Relaxed surfaces of La16TbIr15O48 (P1)

Miller indices refer to the conventional cell with roughly a = 11.8 Å, b = 9.6 Å, c = 12.4 Å, alpha = 119.9°, beta = 61.7°, gamma = 90.1°. A slab's termination, or an adsorbate's site, needn't be the most stable one. Unless it was free, the lattice is the bulk crystal's, which may come from another functional.

A (01-1) slab (30 Ir, 32 La, 96 O and 2 Tb atoms), relaxed in r2SCAN with the first 84 atoms held:
160
Lattice="11.3411 0 0 -5.1552 10.1226 0 0 0 33.6355" pbc="T T F"
O 10.195 0.963 12.165
O 4.483 0.505 12.287
O 7.493 5.43 12.303
O 2.087 5.9 12.309
O 7.404 0.349 12.708
O 3.721 3.39 12.741
O -0.861 5.423 12.739
O 6.7 8.248 12.67
La -0.146 3.191 12.809
Tb 5.975 3.804 12.889
La 2.932 8.121 12.854
La -2.18 8.81 12.897
O 1.879 1.117 13.183
O 8.551 3.068 13.244
O 4.899 5.963 13.276
O 0.369 8.133 13.313
Ir 5.673 0.023 13.9
La 11.329 0.005 13.899
Ir 3.113 5.05 13.906
Ir 8.754 5.05 13.901
O 5.831 2.06 14.455
O 1.351 4.039 14.527
O -2.437 7.052 14.564
O 4.309 9.003 14.636
La 8.349 1.343 14.935
La 3.258 2.023 14.945
O 6.989 4.652 14.968
La 0.207 6.352 14.97
La 6.329 6.918 14.99
O -0.521 1.876 15.148
O 2.56 6.736 15.065
O -1.219 9.788 15.106
O 4.122 4.237 15.519
O -1.391 4.599 15.539
O 1.702 9.622 15.526
O -4.017 9.171 15.612
Ir 5.876 3.341 16.142
Ir 0.183 3.437 16.209
Ir -2.318 8.35 16.242
Ir 3.223 8.375 16.199
O 1.779 2.205 16.818
O 7.643 2.471 16.803
O 4.866 7.22 16.818
O -0.508 7.522 16.86
O 4.734 1.951 17.224
O -3.493 6.931 17.232
O 4.034 10.054 17.195
O 0.982 5.068 17.269
La 0.231 0.399 17.444
La 8.571 4.629 17.44
La 3.324 5.423 17.404
La 0.29 9.748 17.417
O -0.956 2.71 17.836
O 5.974 4.663 17.793
O -2.298 9.752 17.833
O 2.147 7.718 17.9
Ir 3.018 1.649 18.407
Ir 8.674 1.607 18.4
Ir 6.108 6.665 18.411
Ir 0.459 6.699 18.47
O 6.989 0.583 18.936
O 3.169 3.642 19.032
O -1.259 5.608 19.003
O 6.265 8.685 18.974
La 5.813 2.885 19.432
La 0.546 3.662 19.424
La -2.442 7.909 19.355
La 3.689 8.713 19.405
O 1.26 1.372 19.567
O 8.152 3.203 19.617
O 4.394 6.368 19.601
O -0.064 8.392 19.636
O 4.272 1.094 20.001
O 1.487 5.827 20.045
O 7.356 6.105 19.998
O 9.581 0.839 20.081
Ir -2.398 4.857 20.613
Ir -5.085 10.092 20.573
Ir 0.765 10.062 20.63
Ir 3.255 4.969 20.669
O -3.364 9.267 21.163
O -0.911 3.612 21.301
O 5.025 4.081 21.307
O 2.265 8.809 21.285
La 8.581 0.982 7.899
O 1.82 9.225 8.169
O 4.632 8.926 8.347
O -3.749 9.539 8.296
O 1.268 3.668 8.444
O 6.819 4.804 8.439
O -2.062 7.024 8.404
O 6.717 2.05 8.491
La 5.332 6.7 8.5
La 0.253 7.417 8.488
La 2.277 1.443 8.637
O -0.53 1.586 8.649
O 2.907 6.574 8.738
O -0.999 9.581 8.823
Ir -0.396 3.448 9.317
Ir 5.948 3.562 9.526
Ir 3.059 8.444 9.548
Ir -2.562 8.586 9.556
O 4.112 2.472 9.988
O 0.04 5.492 10.017
O 7.007 7.455 10.011
O 8.437 0.362 10.101
La -2.639 5.486 10.097
La 5.806 0.436 10.175
La 5.906 9.823 10.226
La 2.646 4.765 10.306
O 9.474 3.17 10.55
O 5.088 5.199 10.482
O 1.27 8.176 10.605
O 2.132 0.18 10.717
O -1.549 7.532 11.05
O 4.457 7.937 11.042
O 1.472 2.86 11.127
O 6.552 2.561 11.177
Ir 8.436 1.797 11.584
Ir 5.967 6.687 11.625
Ir 3.033 1.79 11.692
Ir 0.223 6.777 11.675
O 5.135 8.647 21.505
La 5.867 6.391 21.648
La 2.725 1.285 21.679
O 2.123 3.591 21.696
O 6.543 1.677 21.785
Tb 8.845 1.985 21.826
La 0.564 7.023 21.8
O -1.821 6.472 21.87
O -0.394 9.383 22.215
O 0.087 1.132 22.269
O 7.79 4.182 22.292
O 3.36 6.319 22.321
Ir 0.349 3.146 22.766
Ir 3.61 8.443 22.804
Ir 5.888 3.389 22.984
O 8.717 0.254 23.298
O 0.477 5.079 23.329
O 4.127 2.473 23.49
La -2.289 8.527 23.705
O -1.345 2.719 23.756
La 6.142 0.299 23.879
La 2.781 4.565 23.881
La -1.898 4.965 23.916
O 2.3 8.123 24.186
O 5.299 4.88 24.301
O 4.901 8.085 24.345
O 1.425 2.633 24.397
Ir 5.995 6.594 24.5
La 10.708 0.614 24.601
Ir 2.803 1.238 24.572
O 6.782 2.819 24.627
O 7.81 6.669 24.752
O -0.961 10.046 24.926
Ir 0.812 7.475 24.964
O -3.67 9.97 25.008
O -0.883 6.905 25.086
Ir 7.93 2.262 25.857
O 9.333 1.567 26.587

A (01-1) slab (30 Ir, 32 La, 96 O and 2 Tb atoms), relaxed in r2SCAN with the first 80 atoms held:
160
Lattice="11.3411 0 0 -5.1552 10.1226 0 0 0 33.3012" pbc="T T F"
O 7.404 0.349 12.331
O 6.7 8.248 12.293
La -0.146 3.191 12.431
O 3.721 3.39 12.364
O -0.861 5.423 12.361
Tb 5.975 3.804 12.512
La 2.932 8.121 12.477
La -2.18 8.81 12.519
O 1.879 1.117 12.806
O 8.551 3.068 12.867
O 4.899 5.963 12.899
O 0.369 8.133 12.935
Ir 5.673 0.023 13.523
La 11.329 0.005 13.522
Ir 3.113 5.05 13.528
Ir 8.754 5.05 13.524
O 5.831 2.06 14.078
O 1.351 4.039 14.15
O -2.437 7.052 14.186
O 4.309 9.003 14.259
La 8.349 1.343 14.558
La 3.258 2.023 14.568
O 6.989 4.652 14.591
La 0.207 6.352 14.593
La 6.329 6.918 14.613
O 2.56 6.736 14.688
O -1.219 9.788 14.729
O -0.521 1.876 14.771
O 4.122 4.237 15.142
O 1.702 9.622 15.148
O -1.391 4.599 15.162
O -4.017 9.171 15.235
Ir 5.876 3.341 15.765
Ir 0.183 3.437 15.832
Ir 3.223 8.375 15.822
Ir -2.318 8.35 15.865
O 1.779 2.205 16.44
O 7.643 2.471 16.426
O 4.866 7.22 16.441
O -0.508 7.522 16.483
O 4.734 1.951 16.847
O 4.034 10.054 16.818
O 0.982 5.068 16.892
O -3.493 6.931 16.855
La 3.324 5.423 17.026
La 0.29 9.748 17.04
La 0.231 0.399 17.067
La 8.571 4.629 17.063
O 5.974 4.663 17.416
O -0.956 2.71 17.459
O 2.147 7.718 17.523
O -2.298 9.752 17.456
Ir 3.018 1.649 18.03
Ir 8.674 1.607 18.023
Ir 6.108 6.665 18.034
Ir 0.459 6.699 18.093
O 6.989 0.583 18.559
O -1.259 5.608 18.626
O 6.265 8.685 18.597
O 3.169 3.642 18.655
La 0.546 3.662 19.047
La -2.442 7.909 18.978
La 3.689 8.713 19.027
La 5.813 2.885 19.055
O 1.26 1.372 19.19
O 8.152 3.203 19.24
O 4.394 6.368 19.224
O -0.064 8.392 19.259
O 4.272 1.094 19.624
O 7.356 6.105 19.621
O 9.581 0.839 19.704
O 1.487 5.827 19.668
Ir -2.398 4.857 20.236
Ir -5.085 10.092 20.196
Ir 3.255 4.969 20.292
Ir 0.765 10.062 20.253
O -3.364 9.267 20.785
O -0.911 3.612 20.923
O 5.025 4.081 20.93
O 2.265 8.809 20.907
La 8.682 1.215 7.697
La 0.446 6.651 7.916
O 6.609 1.985 8.001
O 6.736 4.841 8.021
O -1.763 7.086 8.016
O 4.565 9.038 8.036
O 1.313 3.997 8.117
O -1.507 9.929 8.105
La 5.18 6.75 8.318
O -0.38 1.556 8.412
La 2.082 1.758 8.404
O 2.808 6.583 8.439
Ir -0.406 3.501 9.04
Ir 2.753 8.567 8.985
Ir 5.892 3.539 9.089
Ir -2.381 8.644 9.162
La 5.575 0.411 9.641
O 4.039 2.507 9.567
La -2.749 5.466 9.608
O 7.071 7.52 9.623
O 8.264 0.386 9.719
O -0.089 5.446 9.76
O 0.922 8.134 9.874
La 5.798 9.754 10.021
O 9.266 3.146 10.052
La 2.746 4.767 10.141
O 5.132 5.131 10.202
O 2.073 0.182 10.278
O 6.408 2.503 10.747
O 1.486 2.829 10.7
O -1.788 7.445 10.691
O 4.518 7.809 10.672
Ir 8.3 1.813 11.201
Ir 3.048 1.738 11.298
Ir 6.055 6.656 11.266
Ir 0.076 6.834 11.27
O 10.064 1.023 11.8
O 4.558 0.4 11.856
O 7.562 5.341 11.866
O 1.927 5.973 11.966
O 5.094 8.629 21.094
O 2.156 3.517 21.238
La 5.87 6.393 21.348
La 2.788 1.096 21.442
O 6.607 1.66 21.388
O -1.774 6.425 21.357
Tb 8.897 1.982 21.502
La 0.482 7.099 21.5
O 0.179 1.149 21.891
O 7.792 4.255 21.907
O 3.176 6.378 21.856
O -0.32 9.47 21.875
Ir 0.432 3.194 22.352
Ir 3.527 8.443 22.402
Ir 5.972 3.398 22.556
O 8.822 0.227 22.927
O 0.521 5.106 22.895
O 4.318 2.295 23.086
O -1.255 2.806 23.386
La -1.86 5.131 23.44
La 6.058 0.438 23.54
O 5.383 5.095 23.526
La 2.924 4.835 23.644
O 4.686 7.715 23.682
O 1.605 2.859 23.912
O 2.082 8.495 23.863
O 6.889 2.933 24.197
La 10.96 0.683 24.266
Ir 6.198 6.884 24.291
Ir 2.939 1.561 24.416
O -0.749 7.17 24.444
Ir 1.095 7.201 24.731
O 7.857 6.307 24.834
O 6.749 8.659 24.857
O 4.244 0.187 24.968
Ir 8.007 2.316 25.41
La -2.444 8.68 25.511
O 1.715 0.694 25.584
O 2.001 5.944 25.62
O 9.364 1.539 26.135

A (01-1) slab (30 Ir, 32 La, 96 O and 2 Tb atoms), relaxed in r2SCAN with the first 80 atoms held:
160
Lattice="11.3411 0 0 -5.1552 10.1226 0 0 0 33.3012" pbc="T T F"
O 7.404 0.349 12.331
O 6.7 8.248 12.293
La -0.146 3.191 12.431
O 3.721 3.39 12.364
O -0.861 5.423 12.361
Tb 5.975 3.804 12.512
La 2.932 8.121 12.477
La -2.18 8.81 12.519
O 1.879 1.117 12.806
O 8.551 3.068 12.867
O 4.899 5.963 12.899
O 0.369 8.133 12.935
Ir 5.673 0.023 13.523
La 11.329 0.005 13.522
Ir 3.113 5.05 13.528
Ir 8.754 5.05 13.524
O 5.831 2.06 14.078
O 1.351 4.039 14.15
O -2.437 7.052 14.186
O 4.309 9.003 14.259
La 8.349 1.343 14.558
La 3.258 2.023 14.568
O 6.989 4.652 14.591
La 0.207 6.352 14.593
La 6.329 6.918 14.613
O 2.56 6.736 14.688
O -1.219 9.788 14.729
O -0.521 1.876 14.771
O 4.122 4.237 15.142
O 1.702 9.622 15.148
O -1.391 4.599 15.162
O -4.017 9.171 15.235
Ir 5.876 3.341 15.765
Ir 0.183 3.437 15.832
Ir 3.223 8.375 15.822
Ir -2.318 8.35 15.865
O 1.779 2.205 16.44
O 7.643 2.471 16.426
O 4.866 7.22 16.441
O -0.508 7.522 16.483
O 4.734 1.951 16.847
O 4.034 10.054 16.818
O 0.982 5.068 16.892
O -3.493 6.931 16.855
La 3.324 5.423 17.026
La 0.29 9.748 17.04
La 0.231 0.399 17.067
La 8.571 4.629 17.063
O 5.974 4.663 17.416
O -0.956 2.71 17.459
O 2.147 7.718 17.523
O -2.298 9.752 17.456
Ir 3.018 1.649 18.03
Ir 8.674 1.607 18.023
Ir 6.108 6.665 18.034
Ir 0.459 6.699 18.093
O 6.989 0.583 18.559
O -1.259 5.608 18.626
O 6.265 8.685 18.597
O 3.169 3.642 18.655
La 0.546 3.662 19.047
La -2.442 7.909 18.978
La 3.689 8.713 19.027
La 5.813 2.885 19.055
O 1.26 1.372 19.19
O 8.152 3.203 19.24
O 4.394 6.368 19.224
O -0.064 8.392 19.259
O 4.272 1.094 19.624
O 7.356 6.105 19.621
O 9.581 0.839 19.704
O 1.487 5.827 19.668
Ir -2.398 4.857 20.236
Ir -5.085 10.092 20.196
Ir 3.255 4.969 20.292
Ir 0.765 10.062 20.253
O -3.364 9.267 20.785
O -0.911 3.612 20.923
O 5.025 4.081 20.93
O 2.265 8.809 20.907
La 8.701 1.463 7.825
La 0.445 6.546 7.886
O 6.53 2.002 7.995
O 6.718 4.851 8.02
O -1.744 7.088 8.019
O 1.399 4.044 8.126
O 4.52 9.083 8.08
O -1.518 9.93 8.091
La 5.163 6.792 8.335
O -0.308 1.576 8.432
La 2.098 1.792 8.373
O 2.791 6.623 8.45
Ir -0.374 3.529 9.037
Ir 2.731 8.586 9.017
Ir 5.859 3.562 9.087
Ir -2.373 8.646 9.152
La 5.554 0.413 9.635
O 4.028 2.517 9.575
La -2.747 5.454 9.603
O 7.08 7.527 9.628
O 8.185 0.393 9.72
O 9.145 3.091 9.85
O -0.097 5.454 9.772
O 0.923 8.133 9.885
La 5.815 9.778 10.023
La 2.748 4.769 10.148
O 5.13 5.152 10.203
O 2.082 0.185 10.262
O 6.377 2.51 10.735
O 1.481 2.833 10.704
O -1.782 7.454 10.683
O 4.54 7.816 10.676
Ir 8.271 1.817 11.191
Ir 3.045 1.74 11.298
Ir 6.065 6.659 11.268
Ir 0.078 6.839 11.268
O 10.055 1.028 11.787
O 4.557 0.403 11.857
O 7.568 5.336 11.864
O 1.923 5.979 11.973
O 5.095 8.63 21.095
O 2.161 3.515 21.238
La 2.792 1.093 21.442
O 6.609 1.656 21.388
O -1.77 6.424 21.354
La 5.87 6.401 21.358
Tb 8.9 1.978 21.507
La 0.486 7.101 21.506
O 0.178 1.147 21.889
O 7.798 4.246 21.905
O 3.187 6.375 21.859
O -0.318 9.473 21.879
Ir 0.433 3.19 22.349
Ir 3.528 8.443 22.404
Ir 5.975 3.397 22.555
O 8.826 0.229 22.941
O 0.525 5.101 22.891
O 4.318 2.306 23.095
O -1.251 2.802 23.386
La -1.859 5.128 23.441
La 6.074 0.434 23.54
O 5.39 5.099 23.517
La 2.935 4.81 23.63
O 4.697 7.732 23.697
O 1.602 2.836 23.909
O 2.091 8.491 23.873
O 6.892 2.935 24.197
La 10.955 0.673 24.269
Ir 6.215 6.885 24.29
Ir 2.951 1.549 24.425
O -0.731 7.17 24.433
Ir 1.108 7.188 24.733
O 7.886 6.317 24.835
O 6.767 8.661 24.861
O 4.261 0.187 24.975
Ir 8.009 2.319 25.413
La -2.433 8.666 25.51
O 1.725 0.693 25.59
O 2.023 5.933 25.612
O 9.367 1.543 26.137

A (100) slab (30 Ir, 32 La, 96 O and 2 Tb atoms), relaxed in r2SCAN with the first 94 atoms held:
160
Lattice="9.6384 0 0 3.4563 10.8015 0 0 0 35.4987" pbc="T T F"
O 2.239 6.622 12.006
O 3.685 9.267 12.068
Ir 9.63 3.271 12.185
O 9.396 7.945 12.241
Ir 11.344 8.645 12.184
O 10.715 10.659 12.32
La 5.034 7.388 12.474
O 4.565 4.811 12.577
O 7.666 2.823 12.702
O 2.478 0.238 12.87
O 9.414 5.215 12.956
La 3.251 2.45 13.244
Ir 8.066 6.809 13.325
Ir 6.364 1.381 13.446
La 9.492 0.264 13.673
O 6.768 8.419 13.742
O 10.225 2.5 14.068
La 11.27 6.123 14.232
O 8.537 10.737 14.164
O 11.631 8.711 14.278
O 6.773 5.556 14.426
O 5.45 2.869 14.605
Ir 4.806 4.876 14.661
O 4.185 6.901 14.688
Ir 6.589 10.281 14.706
O 2.835 4.202 14.89
La 8.013 3.598 14.987
O 7.658 1.021 15.09
O 8.966 7.25 15.075
O 4.636 9.891 15.194
O 2.923 1.319 15.592
La 9.821 9.56 15.671
Ir 1.538 2.892 15.899
Ir 3.351 8.402 15.883
La 6.302 7.327 16.068
O 9.931 4.431 16.205
O 11.729 7.021 16.563
O 7.198 9.537 16.597
O 4.998 4.979 16.753
La 4.609 2.398 16.865
O 9.849 1.719 16.988
O 11.992 9.875 17.068
Ir 7.872 1.109 17.18
La 9.598 6.495 17.162
O 5.912 0.486 17.332
O 7.225 3.133 17.263
La 4.979 10.619 17.486
O 4.578 8.03 17.573
O 2.399 3.468 17.742
O 7.453 5.991 17.757
O 9.296 8.577 18.109
La 3.269 5.692 18.25
Ir 6.222 4.578 18.449
Ir 8.064 10.13 18.431
O 3.231 0.892 18.726
La 9.405 3.428 18.678
O 5.041 3.034 19.204
O 10.256 5.75 19.243
O 8.054 1.216 19.286
La 11.191 9.418 19.346
O 6.757 8.818 19.438
Ir 3.05 2.718 19.624
O 5.381 6.095 19.624
Ir 4.782 8.133 19.666
O 4.143 10.14 19.727
O 2.815 7.461 19.896
O 7.562 4.23 20.034
La 7.938 6.885 20.068
O 1.083 2.266 20.154
O 9.016 10.601 20.25
O 2.837 4.583 20.592
Tb 6.307 1.927 20.685
Ir 9.401 0.833 20.876
Ir 11.167 6.198 20.983
La 6.357 10.564 21.08
O 9.839 7.849 21.24
O 3.726 1.954 21.429
O 11.572 10.204 21.631
O 5.035 8.211 21.743
La 4.598 5.597 21.841
O 8.397 2.323 21.928
O 9.842 4.969 21.99
Ir 7.863 4.346 22.106
Ir 9.605 9.774 22.107
O 5.915 3.646 22.163
O 7.234 6.36 22.242
La 1.553 3.089 22.396
O 1.084 0.512 22.499
O 7.642 9.325 22.624
O 2.454 6.741 22.792
O 5.933 0.916 22.878
Ir 4.585 2.51 23.247
La 3.226 8.953 23.166
Ir 6.339 7.884 23.368
O 5.462 7.718 8.086
La 6.028 9.855 8.223
O 5.063 0.119 8.581
O 9.063 2.096 8.641
Ir 8.82 9.149 8.764
La 3.117 7.621 8.873
O 6.382 2.26 9.042
Ir 7.95 3.652 8.99
O 6.676 5.063 9.143
Ir 4.489 1.745 9.181
O 8.402 7.371 9.213
La 1.497 3.07 9.327
O 3.862 9.978 9.258
O 1.947 5.58 9.375
O 2.571 0.955 9.663
Ir 6.472 6.907 9.69
O 3.965 3.482 9.922
La 8.029 0.42 9.972
O 11.062 8.532 10.164
O 9.336 4.201 10.341
O 4.513 6.553 10.288
O 6.236 8.883 10.562
Tb 9.791 6.348 10.725
Ir 3.187 5.117 10.97
Ir 4.908 10.505 10.985
La 6.127 3.799 11.216
O 9.786 1.318 11.339
O 7.2 6.182 11.511
O 1.933 3.635 11.669
O 5.114 1.602 11.886
La 8.067 9.966 11.869
O 3.357 4.159 23.572
La 9.535 6.785 23.592
O 10.278 9.063 23.852
O 5.209 6.344 24.129
O 8.095 4.421 24.194
O 3.304 1.311 24.297
La 7.771 1.842 24.293
O 5.503 9.417 24.484
Ir 1.4 0.614 24.586
O 10.24 2.518 24.593
Ir 3.251 5.936 24.611
O 7.755 7.723 24.803
La 8.286 10.243 24.905
O 5.517 2.76 25.016
O 10.931 5.515 25.026
O 12.658 10.614 24.967
Ir 9.578 4.113 25.73
O 3.16 7.761 25.783
La 6.296 4.96 25.858
O 6.836 0.205 26.084
Ir 11.52 9.378 26.101
La 3.247 2.691 26.421
O 3.894 5.137 26.392
O 2.013 0.564 26.505
O 8.059 3 26.503
La 5.222 9.023 26.747
O 8.958 5.68 26.842
Ir 8.349 7.578 26.755
O 10.169 8.254 26.925
O 7.56 9.393 26.944
O 6.465 6.998 27.037
O 1.33 3.884 27.21
La 11.461 6.108 27.222
La 6.936 1.585 27.838
O 5.062 2.495 27.873

A (100) slab (30 Ir, 32 La, 96 O and 2 Tb atoms), relaxed in r2SCAN with the first 94 atoms held:
160
Lattice="9.6384 0 0 3.4563 10.8015 0 0 0 35.4987" pbc="T T F"
O 2.239 6.622 12.006
O 3.685 9.267 12.068
Ir 9.63 3.271 12.185
O 9.396 7.945 12.241
Ir 11.344 8.645 12.184
O 10.715 10.659 12.32
La 5.034 7.388 12.474
O 4.565 4.811 12.577
O 7.666 2.823 12.702
O 2.478 0.238 12.87
O 9.414 5.215 12.956
La 3.251 2.45 13.244
Ir 8.066 6.809 13.325
Ir 6.364 1.381 13.446
La 9.492 0.264 13.673
O 6.768 8.419 13.742
O 10.225 2.5 14.068
La 11.27 6.123 14.232
O 8.537 10.737 14.164
O 11.631 8.711 14.278
O 6.773 5.556 14.426
O 5.45 2.869 14.605
Ir 4.806 4.876 14.661
O 4.185 6.901 14.688
Ir 6.589 10.281 14.706
O 2.835 4.202 14.89
La 8.013 3.598 14.987
O 7.658 1.021 15.09
O 8.966 7.25 15.075
O 4.636 9.891 15.194
O 2.923 1.319 15.592
La 9.821 9.56 15.671
Ir 1.538 2.892 15.899
Ir 3.351 8.402 15.883
La 6.302 7.327 16.068
O 9.931 4.431 16.205
O 11.729 7.021 16.563
O 7.198 9.537 16.597
O 4.998 4.979 16.753
La 4.609 2.398 16.865
O 9.849 1.719 16.988
O 11.992 9.875 17.068
Ir 7.872 1.109 17.18
La 9.598 6.495 17.162
O 5.912 0.486 17.332
O 7.225 3.133 17.263
La 4.979 10.619 17.486
O 4.578 8.03 17.573
O 2.399 3.468 17.742
O 7.453 5.991 17.757
O 9.296 8.577 18.109
La 3.269 5.692 18.25
Ir 6.222 4.578 18.449
Ir 8.064 10.13 18.431
O 3.231 0.892 18.726
La 9.405 3.428 18.678
O 5.041 3.034 19.204
O 10.256 5.75 19.243
O 8.054 1.216 19.286
La 11.191 9.418 19.346
O 6.757 8.818 19.438
Ir 3.05 2.718 19.624
O 5.381 6.095 19.624
Ir 4.782 8.133 19.666
O 4.143 10.14 19.727
O 2.815 7.461 19.896
O 7.562 4.23 20.034
La 7.938 6.885 20.068
O 1.083 2.266 20.154
O 9.016 10.601 20.25
O 2.837 4.583 20.592
Tb 6.307 1.927 20.685
Ir 9.401 0.833 20.876
Ir 11.167 6.198 20.983
La 6.357 10.564 21.08
O 9.839 7.849 21.24
O 3.726 1.954 21.429
O 11.572 10.204 21.631
O 5.035 8.211 21.743
La 4.598 5.597 21.841
O 8.397 2.323 21.928
O 9.842 4.969 21.99
Ir 7.863 4.346 22.106
Ir 9.605 9.774 22.107
O 5.915 3.646 22.163
O 7.234 6.36 22.242
La 1.553 3.089 22.396
O 1.084 0.512 22.499
O 7.642 9.325 22.624
O 2.454 6.741 22.792
O 5.933 0.916 22.878
Ir 4.585 2.51 23.247
La 3.226 8.953 23.166
Ir 6.339 7.884 23.368
O 6.142 2.622 8.006
O 5.443 7.755 8.085
La 6.191 9.811 8.375
O 5.241 0.229 8.609
O 8.848 2.036 8.653
O 7.014 5.329 8.749
Ir 7.531 3.533 8.849
La 3.192 7.55 8.884
Ir 4.572 1.929 8.982
Ir 9.177 9.353 9.109
O 3.933 9.964 9.277
La 1.326 2.946 9.39
O 1.897 5.492 9.389
O 8.501 7.529 9.425
Ir 6.553 6.982 9.725
O 2.712 0.992 9.764
O 4.086 3.613 9.806
La 8.119 0.343 10.004
O 10.949 8.484 10.106
O 9.084 4.096 10.315
O 4.584 6.508 10.283
O 6.254 8.912 10.658
Tb 9.749 6.235 10.756
Ir 3.196 5.101 10.941
Ir 4.943 10.524 11.021
O 9.83 1.352 11.334
La 6.23 3.919 11.252
O 7.232 6.17 11.51
O 1.932 3.638 11.624
O 5.135 1.664 11.871
La 8.108 9.995 11.893
O 3.35 4.151 23.588
La 9.53 6.783 23.594
O 10.276 9.057 23.847
O 5.206 6.345 24.129
O 8.091 4.422 24.193
O 3.305 1.298 24.292
La 7.771 1.84 24.295
O 5.498 9.41 24.485
Ir 1.391 0.607 24.585
O 10.251 2.523 24.589
Ir 3.246 5.938 24.61
O 7.751 7.724 24.805
La 8.276 10.24 24.907
O 5.512 2.76 25.015
O 10.924 5.522 25.033
O 12.641 10.614 24.967
Ir 9.567 4.113 25.727
O 3.146 7.761 25.775
La 6.288 4.96 25.864
O 6.826 0.201 26.087
Ir 11.506 9.372 26.096
La 3.231 2.692 26.402
O 3.88 5.139 26.391
O 1.997 0.562 26.503
O 8.049 2.999 26.503
La 5.21 9.021 26.746
O 8.931 5.674 26.842
Ir 8.336 7.579 26.758
O 10.157 8.248 26.928
O 7.548 9.395 26.949
O 6.449 6.997 27.037
O 1.315 3.883 27.206
La 11.446 6.103 27.225
La 6.916 1.589 27.834
O 5.044 2.501 27.861

A (101) slab (30 Ir, 32 La, 96 O and 2 Tb atoms), relaxed in r2SCAN with the first 88 atoms held:
160
Lattice="9.6384 0 0 3.481 10.8132 0 0 0 35.196" pbc="T T F"
O 5.353 4.535 12.219
La 11.547 7.226 12.341
Ir 8.476 8.309 12.409
Ir 6.7 2.924 12.499
La 5.312 9.426 12.695
O 8.021 1.307 12.85
O 4.524 7.153 13.174
O 9.772 9.756 13.21
O 3.232 1.12 13.371
Tb 3.606 3.533 13.427
O 8.02 4.155 13.527
O 1.025 2.862 13.748
Ir 9.988 4.822 13.731
O 9.336 6.847 13.671
Ir 11.743 10.233 13.738
O 2.34 5.333 13.853
O 7.23 8.64 13.944
La 6.704 5.972 14.006
O 5.696 2.551 14.284
O 4.072 10.719 14.269
La 5.088 0.31 14.711
O 11.935 8.355 14.664
Ir 1.884 1.415 14.981
Ir 3.521 6.639 14.97
La 8.49 2.426 15.174
O 4.861 5.046 15.281
O 7.641 0.2 15.607
O 3.214 2.861 15.592
O 9.775 4.675 15.828
La 10.206 7.265 15.914
O 4.752 7.836 15.992
O 6.265 10.797 16.081
Ir 5.162 3.191 16.212
La 6.897 8.583 16.218
O 7.555 6.376 16.361
O 9.028 9.341 16.462
La 3.601 9.917 16.546
O 0.586 1.672 16.624
O 7.141 3.546 16.737
O 2.68 6.164 16.83
O 5.449 1.296 17.105
La 1.897 3.932 17.254
Ir 8.466 4.959 17.465
Ir 10.289 10.514 17.459
La 5.237 6.071 17.731
O 11.515 8.815 17.79
O 4.533 3.867 18.114
O 9.752 6.458 18.192
La 3.639 0.356 18.437
O 6.595 8.541 18.505
O 8.093 0.925 18.552
Ir 10.045 1.528 18.716
O 9.391 3.514 18.682
Ir 11.719 6.936 18.716
O 4.497 10.31 18.784
O 2.355 2.207 18.919
La 6.767 2.788 19.025
O 7.138 5.379 19.082
O 4.056 7.418 19.254
O 9.291 10.012 19.282
O 2.334 5.061 19.614
La 8.49 7.74 19.769
Ir 3.638 3.44 19.959
Ir 5.363 8.863 20.058
La 11.916 9.924 20.131
O 4.932 1.788 20.282
O 11.081 7.677 20.582
O 6.667 10.331 20.684
O 9.835 1.446 20.755
La 10.164 4.05 20.86
O 4.94 4.696 20.986
O 7.499 3.314 21.233
Ir 6.904 5.348 21.193
O 6.315 7.381 21.213
Ir 8.627 10.719 21.194
O 8.871 5.957 21.398
La 3.656 6.605 21.509
O 3.986 9.214 21.61
O 7.124 0.324 21.678
O 2.724 2.968 21.786
O 8.809 8.829 22.13
La 1.884 0.707 22.252
Ir 8.451 1.79 22.321
Ir 10.156 7.218 22.41
La 5.288 2.907 22.607
O 1.839 5.601 22.761
O 4.5 0.634 23.085
O 9.747 3.237 23.121
O 9.009 2.693 7.102
La 1.905 1.794 8.134
O 4.894 10.361 8.341
O 3.209 4.132 8.521
La 3.611 6.624 8.641
O 6.637 1.768 8.672
Ir 8.381 2.398 8.702
O 8.331 7.428 8.667
O 9.378 9.806 8.856
O 10.875 6.073 8.958
O 12.079 8.729 8.996
Ir 10.204 8.058 9.072
La 7.027 9.351 9.113
O 3.733 1.118 9.263
O 10.266 3.108 9.432
O 5.76 5.665 9.441
La 5.119 3.32 9.738
O 8.77 0.861 9.977
La 8.391 5.58 10.035
Ir 3.732 9.954 9.987
Ir 1.954 4.537 10.133
O 4.984 8.264 10.25
O 7.659 3.31 10.701
O 3.233 5.985 10.817
La 10.212 10.722 10.771
O 9.683 7.604 10.924
O 1.497 0.376 11.091
Ir 3.418 1.065 11.304
O 2.834 3.053 11.317
Ir 5.187 6.396 11.287
O 7.517 9.828 11.336
O 5.379 1.683 11.535
La 9.839 2.328 11.677
O 10.178 4.906 11.666
O 7.182 6.808 11.739
O 12.31 9.478 11.821
O 6.637 5.433 23.265
Tb 7.158 7.834 23.354
O 11.398 8.55 23.415
O 9.382 0.358 23.527
Ir 2.035 3.738 23.594
Ir 3.74 9.13 23.644
O 4.205 7.153 23.726
O 5.762 9.594 23.733
O 7.247 2.158 24.018
O 3.972 4.23 24.028
La 10.076 10.386 24.007
O 9.198 6.788 24.142
O 2.238 1.881 24.611
La 8.452 4.593 24.601
Ir 5.179 5.695 24.804
Ir 3.434 0.08 24.894
La 11.628 6.737 25.069
O 8.132 9.243 25.142
O 10.977 4.411 25.403
O 6.471 7.168 25.428
La 0.497 0.698 25.711
O 3.333 9.018 25.704
O 5.902 4.092 25.801
O 4.641 1.374 25.958
O 7.871 0.217 26.159
La 3.443 3.519 26.164
O 3.89 5.983 26.412
La 6.659 2.162 26.535
Ir 8.113 7.699 26.54
O 5.762 10.334 26.52
Ir 11.152 9.162 26.789
La 5.092 8.102 26.958
O 8.671 3.51 27.096
O 9.696 8.333 27.416
Ir 8.308 5.245 27.562
O 7.344 6.739 28.03
